Relaxed surfaces of IrAu4Pd11Sb4Sn12 (Cm)

Miller indices refer to the conventional cell with roughly a = 14.3 Å, b = 8.3 Å, c = 11.3 Å, beta = 90.1°. A slab's termination, or an adsorbate's site, needn't be the most stable one. Unless it was free, the lattice is the bulk crystal's, which may come from another functional.

A (100) slab with H added as an adsorbate (8 Au, 1 H, 2 Ir, 22 Pd, 8 Sb and 24 Sn atoms), relaxed in r2SCAN with the first 48 atoms held:
65
Lattice="8.269 0 0 0 11.2816 0 0 0 27.5192" pbc="T T F"
Sb 0 9.848 5.927
Sn 4.134 9.59 6.035
Sn 0 4.147 6.272
Sn 4.134 4.336 6.296
Au 2.035 11.277 7.11
Au 6.234 11.277 7.11
Pd 2.155 2.806 7.276
Pd 6.114 2.806 7.276
Pd 2.041 5.635 7.271
Pd 6.228 5.635 7.271
Pd 1.941 8.507 7.284
Pd 6.328 8.507 7.284
Sn 4.134 7.166 8.202
Sn 0 1.477 8.298
Sb 4.134 1.252 8.364
Sn 0 6.999 8.363
Sn 1.991 4.212 9.53
Sn 6.278 4.212 9.53
Sn 2.162 9.834 9.627
Sn 6.107 9.834 9.627
Pd 0 8.455 10.656
Pd 0 2.808 10.786
Pd 4.134 2.927 10.753
Pd 0 5.632 10.785
Au 4.134 5.646 10.761
Pd 4.134 8.364 10.761
Au 0 11.254 10.783
Ir 4.134 11.279 10.802
Sb 2.15 1.474 11.891
Sb 6.119 1.474 11.891
Sn 1.988 7.077 11.979
Sn 6.281 7.077 11.979
Sb 4.134 9.825 13.041
Sn 0 4.262 13.146
Sn 0 9.685 13.132
Sn 4.134 4.205 13.233
Pd 2.039 2.808 14.322
Pd 6.23 2.808 14.322
Pd 2.049 5.641 14.308
Pd 6.22 5.641 14.308
Au 2.042 11.265 14.313
Au 6.227 11.265 14.313
Pd 2.137 8.458 14.364
Pd 6.132 8.458 14.364
Sn 0 7.099 15.426
Sn 4.134 1.503 15.515
Sn 4.134 6.95 15.512
Sb 0 1.421 15.628
Sn 2.132 4.109 16.733
Sn 6.137 4.109 16.733
Sn 1.988 9.849 16.802
Sn 6.281 9.849 16.802
Pd 4.134 8.433 17.71
Au 0 5.607 17.796
Pd 4.134 5.594 17.792
Ir 0 0.042 17.943
Pd 4.134 2.71 17.904
Pd 0 2.839 17.903
Pd 0 8.395 17.939
Au 4.134 11.215 17.891
Sn 2.159 7.037 18.906
Sn 6.11 7.037 18.906
H 0 10.083 19.049
Sb 1.982 1.366 19.055
Sb 6.287 1.366 19.055

A (100) slab with H added as an adsorbate (8 Au, 1 H, 2 Ir, 22 Pd, 8 Sb and 24 Sn atoms), relaxed in r2SCAN with the first 48 atoms held:
65
Lattice="8.269 0 0 0 11.2816 0 0 0 27.5192" pbc="T T F"
Sb 1.954 1.314 5.993
Sb 6.315 1.314 5.993
Sn 2.143 7.038 6.135
Sn 6.126 7.038 6.135
Pd 4.134 2.688 7.104
Pd 0 2.856 7.119
Pd 0 8.367 7.138
Au 4.134 11.202 7.119
Ir 0 0.064 7.222
Au 0 5.588 7.239
Pd 4.134 5.593 7.226
Pd 4.134 8.429 7.315
Sn 1.984 9.823 8.188
Sn 6.285 9.823 8.188
Sn 2.144 4.097 8.278
Sn 6.125 4.097 8.278
Sb 0 1.421 9.391
Sn 4.134 1.503 9.505
Sn 4.134 6.95 9.508
Sn 0 7.099 9.593
Pd 2.039 2.808 10.697
Pd 6.23 2.808 10.697
Pd 2.049 5.641 10.711
Pd 6.22 5.641 10.711
Pd 2.137 8.458 10.655
Pd 6.132 8.458 10.655
Au 2.042 11.265 10.706
Au 6.227 11.265 10.706
Sn 4.134 4.205 11.786
Sn 0 4.262 11.873
Sn 0 9.685 11.887
Sb 4.134 9.825 11.979
Sn 1.988 7.077 13.041
Sn 6.281 7.077 13.041
Sb 2.15 1.474 13.128
Sb 6.119 1.474 13.128
Pd 0 2.808 14.233
Pd 0 5.632 14.234
Au 0 11.254 14.236
Ir 4.134 11.279 14.218
Pd 4.134 2.927 14.266
Au 4.134 5.646 14.258
Pd 4.134 8.364 14.259
Pd 0 8.455 14.363
Sn 2.162 9.834 15.392
Sn 6.107 9.834 15.392
Sn 1.991 4.212 15.49
Sn 6.278 4.212 15.49
Sb 4.107 1.255 16.649
Sn 8.223 7.008 16.644
Sn 8.262 1.499 16.715
Sn 4.152 7.161 16.786
Pd 2.144 2.823 17.748
Pd 6.086 2.811 17.747
Pd 2.001 5.648 17.834
Pd 6.217 5.63 17.758
Pd 1.95 8.463 17.814
Pd 6.301 8.518 17.752
Au 6.238 0.017 17.885
Au 1.995 11.254 17.889
Sn 8.237 4.122 18.792
Sn 4.123 4.347 18.751
H 1.926 7.083 18.866
Sn 4.148 9.665 18.975
Sb 8.236 9.843 19.12

A (100) slab with S added as an adsorbate (8 Au, 2 Ir, 22 Pd, 1 S, 8 Sb and 24 Sn atoms), relaxed in r2SCAN with the first 48 atoms held:
65
Lattice="8.269 0 0 0 11.2816 0 0 0 27.5192" pbc="T T F"
Sb 0 9.848 5.927
Sn 4.134 9.59 6.035
Sn 0 4.147 6.272
Sn 4.134 4.336 6.296
Au 2.035 11.277 7.11
Au 6.234 11.277 7.11
Pd 2.155 2.806 7.276
Pd 6.114 2.806 7.276
Pd 2.041 5.635 7.271
Pd 6.228 5.635 7.271
Pd 1.941 8.507 7.284
Pd 6.328 8.507 7.284
Sn 4.134 7.166 8.202
Sn 0 1.477 8.298
Sb 4.134 1.252 8.364
Sn 0 6.999 8.363
Sn 1.991 4.212 9.53
Sn 6.278 4.212 9.53
Sn 2.162 9.834 9.627
Sn 6.107 9.834 9.627
Pd 0 8.455 10.656
Pd 0 2.808 10.786
Pd 4.134 2.927 10.753
Pd 0 5.632 10.785
Au 4.134 5.646 10.761
Pd 4.134 8.364 10.761
Au 0 11.254 10.783
Ir 4.134 11.279 10.802
Sb 2.15 1.474 11.891
Sb 6.119 1.474 11.891
Sn 1.988 7.077 11.979
Sn 6.281 7.077 11.979
Sb 4.134 9.825 13.041
Sn 0 4.262 13.146
Sn 0 9.685 13.132
Sn 4.134 4.205 13.233
Pd 2.039 2.808 14.322
Pd 6.23 2.808 14.322
Pd 2.049 5.641 14.308
Pd 6.22 5.641 14.308
Au 2.042 11.265 14.313
Au 6.227 11.265 14.313
Pd 2.137 8.458 14.364
Pd 6.132 8.458 14.364
Sn 0 7.099 15.426
Sn 4.134 1.503 15.515
Sn 4.134 6.95 15.512
Sb 0 1.421 15.628
Sn 2.136 4.232 16.673
Sn 6.147 3.991 16.754
Sn 6.256 9.737 16.816
Sn 1.941 9.84 16.755
Pd 4.051 8.411 17.709
Ir 8.144 0.028 17.828
Pd 4.206 5.593 17.797
Au 8.182 5.594 17.78
Pd 0.101 2.854 17.944
Pd 0.042 8.353 17.9
Au 4.131 11.197 17.935
Pd 4.06 2.732 17.965
Sn 2.133 6.936 18.908
Sn 6.112 7.134 18.923
Sb 6.279 1.428 18.955
S 2.068 2.715 19.392
Sb 1.867 0.277 19.484

A (100) slab with S added as an adsorbate (8 Au, 2 Ir, 22 Pd, 1 S, 8 Sb and 24 Sn atoms), relaxed in r2SCAN with the first 48 atoms held:
65
Lattice="8.269 0 0 0 11.2816 0 0 0 27.5192" pbc="T T F"
Sb 1.954 1.314 5.993
Sb 6.315 1.314 5.993
Sn 2.143 7.038 6.135
Sn 6.126 7.038 6.135
Pd 4.134 2.688 7.104
Pd 0 2.856 7.119
Pd 0 8.367 7.138
Au 4.134 11.202 7.119
Ir 0 0.064 7.222
Au 0 5.588 7.239
Pd 4.134 5.593 7.226
Pd 4.134 8.429 7.315
Sn 1.984 9.823 8.188
Sn 6.285 9.823 8.188
Sn 2.144 4.097 8.278
Sn 6.125 4.097 8.278
Sb 0 1.421 9.391
Sn 4.134 1.503 9.505
Sn 4.134 6.95 9.508
Sn 0 7.099 9.593
Pd 2.039 2.808 10.697
Pd 6.23 2.808 10.697
Pd 2.049 5.641 10.711
Pd 6.22 5.641 10.711
Pd 2.137 8.458 10.655
Pd 6.132 8.458 10.655
Au 2.042 11.265 10.706
Au 6.227 11.265 10.706
Sn 4.134 4.205 11.786
Sn 0 4.262 11.873
Sn 0 9.685 11.887
Sb 4.134 9.825 11.979
Sn 1.988 7.077 13.041
Sn 6.281 7.077 13.041
Sb 2.15 1.474 13.128
Sb 6.119 1.474 13.128
Pd 0 2.808 14.233
Pd 0 5.632 14.234
Au 0 11.254 14.236
Ir 4.134 11.279 14.218
Pd 4.134 2.927 14.266
Au 4.134 5.646 14.258
Pd 4.134 8.364 14.259
Pd 0 8.455 14.363
Sn 2.162 9.834 15.392
Sn 6.107 9.834 15.392
Sn 1.991 4.212 15.49
Sn 6.278 4.212 15.49
Sb 4.134 1.232 16.64
Sn 0 1.374 16.694
Sn 0 6.796 16.698
Sn 4.134 7.226 16.735
Pd 2.061 2.744 17.724
Pd 6.208 2.744 17.724
Pd 1.872 8.455 17.688
Pd 6.397 8.455 17.688
Pd 2.215 5.598 17.84
Pd 6.054 5.598 17.84
Au 2.061 11.214 17.909
Au 6.208 11.214 17.909
Sn 0 4.212 18.649
Sn 4.134 9.504 18.955
Sb 0 9.847 19.11
Sn 4.134 3.422 19.306
S 4.134 5.856 19.393

A (100) slab with S added as an adsorbate (8 Au, 2 Ir, 22 Pd, 1 S, 8 Sb and 24 Sn atoms), relaxed in r2SCAN with the first 48 atoms held:
65
Lattice="8.269 0 0 0 11.2816 0 0 0 27.5192" pbc="T T F"
Sb 1.954 1.314 5.993
Sb 6.315 1.314 5.993
Sn 2.143 7.038 6.135
Sn 6.126 7.038 6.135
Pd 4.134 2.688 7.104
Pd 0 2.856 7.119
Pd 0 8.367 7.138
Au 4.134 11.202 7.119
Ir 0 0.064 7.222
Au 0 5.588 7.239
Pd 4.134 5.593 7.226
Pd 4.134 8.429 7.315
Sn 1.984 9.823 8.188
Sn 6.285 9.823 8.188
Sn 2.144 4.097 8.278
Sn 6.125 4.097 8.278
Sb 0 1.421 9.391
Sn 4.134 1.503 9.505
Sn 4.134 6.95 9.508
Sn 0 7.099 9.593
Pd 2.039 2.808 10.697
Pd 6.23 2.808 10.697
Pd 2.049 5.641 10.711
Pd 6.22 5.641 10.711
Pd 2.137 8.458 10.655
Pd 6.132 8.458 10.655
Au 2.042 11.265 10.706
Au 6.227 11.265 10.706
Sn 4.134 4.205 11.786
Sn 0 4.262 11.873
Sn 0 9.685 11.887
Sb 4.134 9.825 11.979
Sn 1.988 7.077 13.041
Sn 6.281 7.077 13.041
Sb 2.15 1.474 13.128
Sb 6.119 1.474 13.128
Pd 0 2.808 14.233
Pd 0 5.632 14.234
Au 0 11.254 14.236
Ir 4.134 11.279 14.218
Pd 4.134 2.927 14.266
Au 4.134 5.646 14.258
Pd 4.134 8.364 14.259
Pd 0 8.455 14.363
Sn 2.162 9.834 15.392
Sn 6.107 9.834 15.392
Sn 1.991 4.212 15.49
Sn 6.278 4.212 15.49
Sb 4.121 1.164 16.659
Sn 8.253 1.569 16.684
Sn 8.252 7.028 16.678
Sn 4.126 7.069 16.668
Pd 2.187 2.784 17.724
Pd 6.084 2.785 17.748
Pd 1.986 8.494 17.729
Pd 6.235 5.609 17.76
Pd 2.017 5.663 17.836
Pd 6.203 8.452 17.798
Au 6.326 11.245 17.831
Au 1.911 11.253 17.847
Sn 0.001 4.082 18.76
Sn 4.131 4.277 18.828
Sb 8.239 9.714 19.048
Sn 4.056 8.297 19.49
S 3.108 6.032 20.237

A (100) slab (8 Au, 2 Ir, 22 Pd, 8 Sb and 24 Sn atoms), relaxed in r2SCAN with the first 48 atoms held:
64
Lattice="8.269 0 0 0 11.2816 0 0 0 27.5192" pbc="T T F"
Sb 1.954 1.314 5.993
Sb 6.315 1.314 5.993
Sn 2.143 7.038 6.135
Sn 6.126 7.038 6.135
Pd 4.134 2.688 7.104
Pd 0 2.856 7.119
Pd 0 8.367 7.138
Au 4.134 11.202 7.119
Ir 0 0.064 7.222
Au 0 5.588 7.239
Pd 4.134 5.593 7.226
Pd 4.134 8.429 7.315
Sn 1.984 9.823 8.188
Sn 6.285 9.823 8.188
Sn 2.144 4.097 8.278
Sn 6.125 4.097 8.278
Sb 0 1.421 9.391
Sn 4.134 1.503 9.505
Sn 4.134 6.95 9.508
Sn 0 7.099 9.593
Pd 2.039 2.808 10.697
Pd 6.23 2.808 10.697
Pd 2.049 5.641 10.711
Pd 6.22 5.641 10.711
Pd 2.137 8.458 10.655
Pd 6.132 8.458 10.655
Au 2.042 11.265 10.706
Au 6.227 11.265 10.706
Sn 4.134 4.205 11.786
Sn 0 4.262 11.873
Sn 0 9.685 11.887
Sb 4.134 9.825 11.979
Sn 1.988 7.077 13.041
Sn 6.281 7.077 13.041
Sb 2.15 1.474 13.128
Sb 6.119 1.474 13.128
Pd 0 2.808 14.233
Pd 0 5.632 14.234
Au 0 11.254 14.236
Ir 4.134 11.279 14.218
Pd 4.134 2.927 14.266
Au 4.134 5.646 14.258
Pd 4.134 8.364 14.259
Pd 0 8.455 14.363
Sn 2.162 9.834 15.392
Sn 6.107 9.834 15.392
Sn 1.991 4.212 15.49
Sn 6.278 4.212 15.49
Sb 4.134 1.232 16.657
Sn 0 1.494 16.725
Sn 0 7.014 16.658
Sn 4.134 7.138 16.815
Pd 2.183 2.803 17.74
Pd 6.086 2.803 17.74
Pd 1.966 8.497 17.734
Pd 6.303 8.497 17.734
Pd 2.014 5.624 17.755
Pd 6.255 5.624 17.755
Au 2.015 11.27 17.902
Au 6.254 11.27 17.902
Sn 4.134 4.374 18.742
Sn 0 4.098 18.765
Sn 4.134 9.602 18.982
Sb 0 9.801 19.091

A (100) slab (8 Au, 2 Ir, 22 Pd, 8 Sb and 24 Sn atoms), relaxed in HSE06+D4 with the first 48 atoms held:
64
Lattice="8.269 0 0 0 11.2816 0 0 0 27.5192" pbc="T T F"
Sb 0 9.848 5.927
Sn 4.134 9.59 6.035
Sn 0 4.147 6.272
Sn 4.134 4.336 6.296
Au 2.035 11.277 7.11
Au 6.234 11.277 7.11
Pd 2.155 2.806 7.276
Pd 6.114 2.806 7.276
Pd 2.041 5.635 7.271
Pd 6.228 5.635 7.271
Pd 1.941 8.507 7.284
Pd 6.328 8.507 7.284
Sn 4.134 7.166 8.202
Sn 0 1.477 8.298
Sb 4.134 1.252 8.364
Sn 0 6.999 8.363
Sn 1.991 4.212 9.53
Sn 6.278 4.212 9.53
Sn 2.162 9.834 9.627
Sn 6.107 9.834 9.627
Pd 0 8.455 10.656
Pd 0 2.808 10.786
Pd 4.134 2.927 10.753
Pd 0 5.632 10.785
Au 4.134 5.646 10.761
Pd 4.134 8.364 10.761
Au 0 11.254 10.783
Ir 4.134 11.279 10.802
Sb 2.15 1.474 11.891
Sb 6.119 1.474 11.891
Sn 1.988 7.077 11.979
Sn 6.281 7.077 11.979
Sb 4.134 9.825 13.041
Sn 0 4.262 13.146
Sn 0 9.685 13.132
Sn 4.134 4.205 13.233
Pd 2.039 2.808 14.322
Pd 6.23 2.808 14.322
Pd 2.049 5.641 14.308
Pd 6.22 5.641 14.308
Au 2.042 11.265 14.313
Au 6.227 11.265 14.313
Pd 2.137 8.458 14.364
Pd 6.132 8.458 14.364
Sn 0 7.099 15.426
Sn 4.134 1.503 15.515
Sn 4.134 6.95 15.512
Sb 0 1.421 15.628
Sn 2.156 4.086 16.693
Sn 6.113 4.086 16.693
Sn 1.971 9.842 16.778
Sn 6.298 9.842 16.778
Pd 4.134 8.468 17.619
Au 0 5.568 17.697
Pd 4.134 5.579 17.749
Ir 0 0.07 17.767
Pd 0 8.385 17.829
Au 4.134 11.21 17.847
Pd 4.134 2.692 17.891
Pd 0 2.863 17.864
Sn 2.143 7.048 18.714
Sn 6.126 7.048 18.714
Sb 1.961 1.338 18.919
Sb 6.308 1.338 18.919

A (100) slab with H added as an adsorbate (8 Au, 1 H, 2 Ir, 22 Pd, 8 Sb and 24 Sn atoms), relaxed in HSE06+D4 with the first 48 atoms held:
65
Lattice="8.269 0 0 0 11.2816 0 0 0 27.5192" pbc="T T F"
Sb 0 9.848 5.927
Sn 4.134 9.59 6.035
Sn 0 4.147 6.272
Sn 4.134 4.336 6.296
Au 2.035 11.277 7.11
Au 6.234 11.277 7.11
Pd 2.155 2.806 7.276
Pd 6.114 2.806 7.276
Pd 2.041 5.635 7.271
Pd 6.228 5.635 7.271
Pd 1.941 8.507 7.284
Pd 6.328 8.507 7.284
Sn 4.134 7.166 8.202
Sn 0 1.477 8.298
Sb 4.134 1.252 8.364
Sn 0 6.999 8.363
Sn 1.991 4.212 9.53
Sn 6.278 4.212 9.53
Sn 2.162 9.834 9.627
Sn 6.107 9.834 9.627
Pd 0 8.455 10.656
Pd 0 2.808 10.786
Pd 4.134 2.927 10.753
Pd 0 5.632 10.785
Au 4.134 5.646 10.761
Pd 4.134 8.364 10.761
Au 0 11.254 10.783
Ir 4.134 11.279 10.802
Sb 2.15 1.474 11.891
Sb 6.119 1.474 11.891
Sn 1.988 7.077 11.979
Sn 6.281 7.077 11.979
Sb 4.134 9.825 13.041
Sn 0 4.262 13.146
Sn 0 9.685 13.132
Sn 4.134 4.205 13.233
Pd 2.039 2.808 14.322
Pd 6.23 2.808 14.322
Pd 2.049 5.641 14.308
Pd 6.22 5.641 14.308
Au 2.042 11.265 14.313
Au 6.227 11.265 14.313
Pd 2.137 8.458 14.364
Pd 6.132 8.458 14.364
Sn 0 7.099 15.426
Sn 4.134 1.503 15.515
Sn 4.134 6.95 15.512
Sb 0 1.421 15.628
Sn 2.145 4.09 16.688
Sn 6.124 4.09 16.688
Sn 1.98 9.886 16.75
Sn 6.289 9.886 16.75
Pd 4.134 8.48 17.623
Au 0 5.579 17.712
Pd 4.134 5.577 17.745
Pd 0 8.418 17.85
Au 4.134 11.226 17.849
Ir 0 0.047 17.901
Pd 4.134 2.711 17.883
Pd 0 2.841 17.876
Sn 2.153 7.058 18.707
Sn 6.116 7.058 18.707
Sb 1.979 1.364 18.968
Sb 6.29 1.364 18.968
H 0 10.116 19.03

A (100) slab (8 Au, 2 Ir, 22 Pd, 8 Sb and 24 Sn atoms), relaxed in HSE06+D4 with the first 48 atoms held:
64
Lattice="8.269 0 0 0 11.2816 0 0 0 27.5192" pbc="T T F"
Sb 1.954 1.314 5.993
Sb 6.315 1.314 5.993
Sn 2.143 7.038 6.135
Sn 6.126 7.038 6.135
Pd 4.134 2.688 7.104
Pd 0 2.856 7.119
Pd 0 8.367 7.138
Au 4.134 11.202 7.119
Ir 0 0.064 7.222
Au 0 5.588 7.239
Pd 4.134 5.593 7.226
Pd 4.134 8.429 7.315
Sn 1.984 9.823 8.188
Sn 6.285 9.823 8.188
Sn 2.144 4.097 8.278
Sn 6.125 4.097 8.278
Sb 0 1.421 9.391
Sn 4.134 1.503 9.505
Sn 4.134 6.95 9.508
Sn 0 7.099 9.593
Pd 2.039 2.808 10.697
Pd 6.23 2.808 10.697
Pd 2.049 5.641 10.711
Pd 6.22 5.641 10.711
Pd 2.137 8.458 10.655
Pd 6.132 8.458 10.655
Au 2.042 11.265 10.706
Au 6.227 11.265 10.706
Sn 4.134 4.205 11.786
Sn 0 4.262 11.873
Sn 0 9.685 11.887
Sb 4.134 9.825 11.979
Sn 1.988 7.077 13.041
Sn 6.281 7.077 13.041
Sb 2.15 1.474 13.128
Sb 6.119 1.474 13.128
Pd 0 2.808 14.233
Pd 0 5.632 14.234
Au 0 11.254 14.236
Ir 4.134 11.279 14.218
Pd 4.134 2.927 14.266
Au 4.134 5.646 14.258
Pd 4.134 8.364 14.259
Pd 0 8.455 14.363
Sn 2.162 9.834 15.392
Sn 6.107 9.834 15.392
Sn 1.991 4.212 15.49
Sn 6.278 4.212 15.49
Sb 4.134 1.229 16.601
Sn 0 6.985 16.612
Sn 0 1.438 16.686
Sn 4.134 7.158 16.753
Pd 2.168 2.769 17.673
Pd 6.101 2.769 17.673
Pd 2.034 5.643 17.706
Pd 6.235 5.643 17.706
Pd 1.921 8.492 17.687
Pd 6.348 8.492 17.687
Au 2.058 11.262 17.861
Au 6.211 11.262 17.861
Sn 0 4.105 18.618
Sn 4.134 4.325 18.565
Sn 4.134 9.53 18.877
Sb 0 9.866 18.996

A (100) slab with S added as an adsorbate (8 Au, 2 Ir, 22 Pd, 1 S, 8 Sb and 24 Sn atoms), relaxed in HSE06+D4 with the first 48 atoms held:
65
Lattice="8.269 0 0 0 11.2816 0 0 0 27.5192" pbc="T T F"
Sb 1.954 1.314 5.993
Sb 6.315 1.314 5.993
Sn 2.143 7.038 6.135
Sn 6.126 7.038 6.135
Pd 4.134 2.688 7.104
Pd 0 2.856 7.119
Pd 0 8.367 7.138
Au 4.134 11.202 7.119
Ir 0 0.064 7.222
Au 0 5.588 7.239
Pd 4.134 5.593 7.226
Pd 4.134 8.429 7.315
Sn 1.984 9.823 8.188
Sn 6.285 9.823 8.188
Sn 2.144 4.097 8.278
Sn 6.125 4.097 8.278
Sb 0 1.421 9.391
Sn 4.134 1.503 9.505
Sn 4.134 6.95 9.508
Sn 0 7.099 9.593
Pd 2.039 2.808 10.697
Pd 6.23 2.808 10.697
Pd 2.049 5.641 10.711
Pd 6.22 5.641 10.711
Pd 2.137 8.458 10.655
Pd 6.132 8.458 10.655
Au 2.042 11.265 10.706
Au 6.227 11.265 10.706
Sn 4.134 4.205 11.786
Sn 0 4.262 11.873
Sn 0 9.685 11.887
Sb 4.134 9.825 11.979
Sn 1.988 7.077 13.041
Sn 6.281 7.077 13.041
Sb 2.15 1.474 13.128
Sb 6.119 1.474 13.128
Pd 0 2.808 14.233
Pd 0 5.632 14.234
Au 0 11.254 14.236
Ir 4.134 11.279 14.218
Pd 4.134 2.927 14.266
Au 4.134 5.646 14.258
Pd 4.134 8.364 14.259
Pd 0 8.455 14.363
Sn 2.162 9.834 15.392
Sn 6.107 9.834 15.392
Sn 1.991 4.212 15.49
Sn 6.278 4.212 15.49
Sb 4.134 1.22 16.575
Sn 0 6.801 16.64
Sn 0 1.301 16.674
Sn 4.134 7.216 16.679
Pd 2.055 2.697 17.638
Pd 6.214 2.697 17.638
Pd 1.83 8.449 17.636
Pd 6.439 8.449 17.636
Pd 2.233 5.599 17.792
Pd 6.036 5.599 17.792
Au 2.118 11.197 17.867
Au 6.151 11.197 17.867
Sn 0 4.204 18.492
Sn 4.134 9.409 18.88
Sb 0 9.926 19.018
Sn 4.134 3.601 19.096
S 4.134 6.014 19.336
